Relaxed structures from a DFT study of Si3H8 adsorbed on Si-terminated NbSi2(10-12)

They can include metastable forms and reference structures, such as a clean host or a free molecule. Learned potentials proposed many of the starting structures, and made any amorphous part.

A slab (H8Nb27Si63), relaxed in rev-vdW-DF2 with the first 45 atoms held:
98
Lattice="14.3393 0 0 -4.658 10.7008 0 0 0 25" pbc="T T F"
Si 10.837 1.617 6
Si 6.56 2.243 6.037
Si -0.275 5.184 6
Si 9.787 5.81 6.037
Si 2.952 8.751 6
Si -1.325 9.377 6.037
Si 13.782 0.504 6.487
Si 2.67 4.071 6.487
Si 5.897 7.638 6.487
Nb 8.364 0.541 6.881
Si 4.105 1.081 6.863
Nb 11.592 4.108 6.881
Si 7.332 4.648 6.863
Nb 0.479 7.674 6.881
Si 10.559 8.215 6.863
Nb 0.284 2.986 7.313
Nb 3.511 6.553 7.313
Nb 6.738 10.12 7.313
Nb 1.702 0.082 7.744
Nb 4.929 3.648 7.744
Nb 8.156 7.215 7.744
Si 9.119 3.031 7.763
Si -1.993 6.598 7.763
Si 1.234 10.165 7.763
Si 12.238 1.901 8.138
Si 1.126 5.468 8.138
Si 4.353 9.035 8.138
Si 6.803 2.023 8.588
Si 2.526 2.649 8.626
Si 10.03 5.59 8.588
Si 5.753 6.216 8.626
Si -1.082 9.157 8.588
Si 8.981 9.783 8.626
Si 9.748 0.911 9.076
Si -1.364 4.478 9.076
Si 1.863 8.045 9.076
Nb 4.331 0.947 9.47
Si 0.071 1.487 9.451
Nb 7.558 4.514 9.47
Si 3.298 5.054 9.451
Nb 10.785 8.081 9.47
Si 6.525 8.621 9.451
Nb 10.589 3.393 9.901
Nb -0.523 6.96 9.901
Nb 2.704 10.526 9.901
Nb 12.005 0.496 10.306
Si 5.102 3.452 10.346
Nb 0.889 4.072 10.308
Si 8.307 6.987 10.322
Nb 4.124 7.621 10.313
Si -2.798 10.557 10.337
Si 8.226 2.313 10.735
Si 11.444 5.88 10.704
Si 0.329 9.424 10.728
Si 2.688 2.392 11.17
Si 12.84 3.07 11.171
Si 5.952 5.963 11.247
Si 1.716 6.639 11.19
Si 9.171 9.553 11.217
Si 4.969 10.198 11.158
Si 5.726 1.362 11.652
Si 8.934 4.888 11.704
Si -2.183 8.458 11.692
Nb 0.29 1.38 12.035
Nb 3.51 4.952 12.041
Nb 6.763 8.501 12.038
Si 10.49 1.887 12.209
Si -0.635 5.452 12.208
Si 2.651 8.956 12.193
Nb 9.804 7.339 12.414
Nb 3.345 0.199 12.483
Nb 6.591 3.74 12.559
Si 12.28 0.221 12.941
Nb 8.012 0.899 12.91
Nb 11.213 4.456 12.855
Si 1.155 3.749 12.958
Si 4.412 7.321 12.972
Nb 0.064 8.033 12.954
Si 4.056 2.694 13.131
Si 7.416 6.231 13.196
Si -3.764 9.783 13.196
Si 1.132 10.411 13.427
Si 4.948 9.682 13.547
Si 12.789 2.588 13.569
Si 9.027 3.339 13.601
Si 1.62 6.08 13.581
Si -2.223 6.828 13.553
H 3.014 0.548 14.315
H 6.133 3.743 14.432
H 8.044 1.085 14.802
Si 6.845 2.284 14.891
H 0.079 8.438 14.883
Si -0.851 9.81 14.863
Si 5.25 0.797 15.937
H -1.864 9.414 15.902
H 7.563 2.928 16.049
H 4.128 1.545 16.608
H 6.126 0.18 16.991

A slab (H8Nb27Si63), relaxed in rev-vdW-DF2 with the first 45 atoms held:
98
Lattice="14.3393 0 0 -4.658 10.7008 0 0 0 25" pbc="T T F"
Si 10.837 1.617 6
Si 6.56 2.243 6.037
Si -0.275 5.184 6
Si 9.787 5.81 6.037
Si 2.952 8.751 6
Si -1.325 9.377 6.037
Si 13.782 0.504 6.487
Si 2.67 4.071 6.487
Si 5.897 7.638 6.487
Nb 8.364 0.541 6.881
Si 4.105 1.081 6.863
Nb 11.592 4.108 6.881
Si 7.332 4.648 6.863
Nb 0.479 7.674 6.881
Si 10.559 8.215 6.863
Nb 0.284 2.986 7.313
Nb 3.511 6.553 7.313
Nb 6.738 10.12 7.313
Nb 1.702 0.082 7.744
Nb 4.929 3.648 7.744
Nb 8.156 7.215 7.744
Si 9.119 3.031 7.763
Si -1.993 6.598 7.763
Si 1.234 10.165 7.763
Si 12.238 1.901 8.138
Si 1.126 5.468 8.138
Si 4.353 9.035 8.138
Si 6.803 2.023 8.588
Si 2.526 2.649 8.626
Si 10.03 5.59 8.588
Si 5.753 6.216 8.626
Si -1.082 9.157 8.588
Si 8.981 9.783 8.626
Si 9.748 0.911 9.076
Si -1.364 4.478 9.076
Si 1.863 8.045 9.076
Nb 4.331 0.947 9.47
Si 0.071 1.487 9.451
Nb 7.558 4.514 9.47
Si 3.298 5.054 9.451
Nb 10.785 8.081 9.47
Si 6.525 8.621 9.451
Nb 10.589 3.393 9.901
Nb -0.523 6.96 9.901
Nb 2.704 10.526 9.901
Nb 12.003 0.501 10.323
Si 5.074 3.418 10.322
Nb 0.895 4.062 10.299
Si 8.298 6.999 10.31
Nb 4.116 7.624 10.307
Si -2.78 10.551 10.353
Si 8.217 2.3 10.697
Si 11.452 5.871 10.693
Si 0.325 9.438 10.753
Si 2.708 2.407 11.25
Si 12.838 3.081 11.236
Si 5.95 6.002 11.245
Si 1.724 6.62 11.151
Si 9.18 9.544 11.167
Si 4.959 10.192 11.173
Si 5.713 1.324 11.701
Si 8.908 4.924 11.672
Si -2.181 8.431 11.755
Nb 0.295 1.385 12.035
Nb 3.534 4.943 12.037
Nb 6.756 8.502 12.04
Si 10.496 1.869 12.224
Si -0.683 5.487 12.166
Si 2.583 9.008 12.195
Nb 6.564 3.784 12.413
Nb 9.771 7.344 12.392
Nb 3.36 0.19 12.527
Nb 7.989 0.87 12.85
Nb 11.156 4.457 12.834
Si 1.129 3.794 12.924
Si 4.379 7.357 12.945
Nb 0.097 8.024 12.936
Si 12.341 0.127 12.962
Si 4.204 2.668 13.171
Si 7.397 6.208 13.218
Si -3.859 9.813 13.188
Si 8.856 3.247 13.476
Si 1.765 6.172 13.54
Si 12.726 2.4 13.632
Si 4.902 9.705 13.57
Si 1.153 10.458 13.591
Si -2.341 6.768 13.723
H 2.956 0.378 14.391
H 9.904 4.148 14.363
H 0.003 8.262 14.828
Si -1.027 9.611 14.902
Si 12.491 4.235 15.106
H -0.489 4.752 15.46
Si -2.565 8.017 15.713
H -0.251 10.251 16.019
H 10.405 8.28 16.262
H 11.745 3.919 16.364
H -1.753 7.343 16.788

A slab (H8Nb27Si63), relaxed in rev-vdW-DF2 with the first 45 atoms held:
98
Lattice="14.3393 0 0 -4.658 10.7008 0 0 0 25" pbc="T T F"
Si 10.837 1.617 6
Si 6.56 2.243 6.037
Si -0.275 5.184 6
Si 9.787 5.81 6.037
Si 2.952 8.751 6
Si -1.325 9.377 6.037
Si 13.782 0.504 6.487
Si 2.67 4.071 6.487
Si 5.897 7.638 6.487
Nb 8.364 0.541 6.881
Si 4.105 1.081 6.863
Nb 11.592 4.108 6.881
Si 7.332 4.648 6.863
Nb 0.479 7.674 6.881
Si 10.559 8.215 6.863
Nb 0.284 2.986 7.313
Nb 3.511 6.553 7.313
Nb 6.738 10.12 7.313
Nb 1.702 0.082 7.744
Nb 4.929 3.648 7.744
Nb 8.156 7.215 7.744
Si 9.119 3.031 7.763
Si -1.993 6.598 7.763
Si 1.234 10.165 7.763
Si 12.238 1.901 8.138
Si 1.126 5.468 8.138
Si 4.353 9.035 8.138
Si 6.803 2.023 8.588
Si 2.526 2.649 8.626
Si 10.03 5.59 8.588
Si 5.753 6.216 8.626
Si -1.082 9.157 8.588
Si 8.981 9.783 8.626
Si 9.748 0.911 9.076
Si -1.364 4.478 9.076
Si 1.863 8.045 9.076
Nb 4.331 0.947 9.47
Si 0.071 1.487 9.451
Nb 7.558 4.514 9.47
Si 3.298 5.054 9.451
Nb 10.785 8.081 9.47
Si 6.525 8.621 9.451
Nb 10.589 3.393 9.901
Nb -0.523 6.96 9.901
Nb 2.704 10.526 9.901
Nb 12.001 0.5 10.3
Si 5.077 3.412 10.317
Nb 0.896 4.06 10.307
Nb 4.109 7.631 10.307
Si -2.777 10.572 10.328
Si 8.336 7.008 10.351
Si 8.225 2.302 10.697
Si 11.434 5.87 10.733
Si 0.34 9.437 10.742
Si 2.711 2.408 11.235
Si 12.826 3.069 11.176
Si 5.893 5.973 11.193
Si 1.731 6.635 11.169
Si 9.127 9.514 11.196
Si 4.945 10.2 11.157
Si 5.731 1.301 11.688
Si 8.951 4.875 11.72
Si -2.17 8.433 11.665
Nb 0.283 1.399 12.017
Nb 3.529 4.942 12.044
Nb 6.739 8.525 12.017
Si 10.466 1.878 12.193
Si -0.594 5.404 12.178
Si 2.588 9.006 12.209
Nb 6.594 3.751 12.37
Nb 3.382 0.19 12.487
Nb 9.789 7.367 12.646
Si 12.256 0.184 12.948
Nb 7.981 0.885 12.851
Nb 11.191 4.41 12.871
Si 4.401 7.362 12.946
Nb 0.074 8.017 12.939
Si 1.152 3.753 12.966
Si 4.235 2.675 13.137
Si 7.392 6.245 13.123
Si -3.713 9.893 13.065
Si -2.164 6.706 13.519
Si 12.757 2.526 13.576
Si 8.934 3.242 13.59
Si 1.663 6.091 13.558
Si 4.949 9.763 13.561
Si 1.141 10.449 13.608
H 3.095 0.482 14.323
H 7.213 5.891 14.676
Si -1.344 9.471 14.695
H -0.079 8.333 14.81
Si 8.733 6.836 15.073
Si -3.592 8.439 15.086
H 7.845 7.763 15.846
H 9.979 9.443 15.917
H 9.192 5.73 15.972
H -3.116 7.43 16.122
H -1.024 9.886 16.103

A slab (H8Nb27Si63), relaxed in rev-vdW-DF2 with the first 45 atoms held:
98
Lattice="14.3393 0 0 -4.658 10.7008 0 0 0 25" pbc="T T F"
Si 10.837 1.617 6
Si 6.56 2.243 6.037
Si -0.275 5.184 6
Si 9.787 5.81 6.037
Si 2.952 8.751 6
Si -1.325 9.377 6.037
Si 13.782 0.504 6.487
Si 2.67 4.071 6.487
Si 5.897 7.638 6.487
Nb 8.364 0.541 6.881
Si 4.105 1.081 6.863
Nb 11.592 4.108 6.881
Si 7.332 4.648 6.863
Nb 0.479 7.674 6.881
Si 10.559 8.215 6.863
Nb 0.284 2.986 7.313
Nb 3.511 6.553 7.313
Nb 6.738 10.12 7.313
Nb 1.702 0.082 7.744
Nb 4.929 3.648 7.744
Nb 8.156 7.215 7.744
Si 9.119 3.031 7.763
Si -1.993 6.598 7.763
Si 1.234 10.165 7.763
Si 12.238 1.901 8.138
Si 1.126 5.468 8.138
Si 4.353 9.035 8.138
Si 6.803 2.023 8.588
Si 2.526 2.649 8.626
Si 10.03 5.59 8.588
Si 5.753 6.216 8.626
Si -1.082 9.157 8.588
Si 8.981 9.783 8.626
Si 9.748 0.911 9.076
Si -1.364 4.478 9.076
Si 1.863 8.045 9.076
Nb 4.331 0.947 9.47
Si 0.071 1.487 9.451
Nb 7.558 4.514 9.47
Si 3.298 5.054 9.451
Nb 10.785 8.081 9.47
Si 6.525 8.621 9.451
Nb 10.589 3.393 9.901
Nb -0.523 6.96 9.901
Nb 2.704 10.526 9.901
Nb 12.003 0.499 10.3
Si 5.083 3.424 10.328
Nb 0.896 4.064 10.313
Si 8.317 6.989 10.343
Nb 4.114 7.627 10.307
Si -2.785 10.56 10.35
Si 8.219 2.312 10.703
Si 11.433 5.876 10.723
Si 0.335 9.434 10.746
Si 2.708 2.401 11.238
Si 12.831 3.069 11.18
Si 5.94 5.978 11.207
Si 1.723 6.64 11.177
Si 9.145 9.532 11.207
Si 4.951 10.206 11.173
Si 5.725 1.32 11.684
Si 8.921 4.906 11.735
Si -2.18 8.441 11.704
Nb 0.286 1.388 12.036
Nb 3.525 4.949 12.036
Nb 6.738 8.505 12.03
Si 10.466 1.891 12.2
Si -0.612 5.427 12.191
Si 2.598 9.01 12.2
Nb 6.586 3.765 12.424
Nb 3.374 0.188 12.53
Nb 9.799 7.351 12.499
Si 12.247 0.201 12.933
Nb 7.991 0.895 12.855
Nb 11.186 4.425 12.866
Si 4.391 7.359 12.944
Si 1.152 3.767 12.965
Nb 0.079 8.03 12.955
Si 4.208 2.68 13.15
Si -3.754 9.831 13.132
Si 7.299 6.208 13.202
Si -2.162 6.746 13.525
Si 12.763 2.552 13.578
Si 8.932 3.282 13.602
Si 1.692 6.119 13.565
Si 4.918 9.727 13.573
Si 1.159 10.466 13.578
H 3.053 0.494 14.376
H 9.369 7.01 14.384
H -0.004 8.312 14.858
Si -1.018 9.643 14.902
H 8.512 9.184 15.408
Si 9.496 8.069 15.539
H -0.131 10.314 15.927
Si -2.738 8.781 16.299
H 8.914 7.103 16.541
H -2.093 7.636 17.024
H -3.062 9.84 17.317
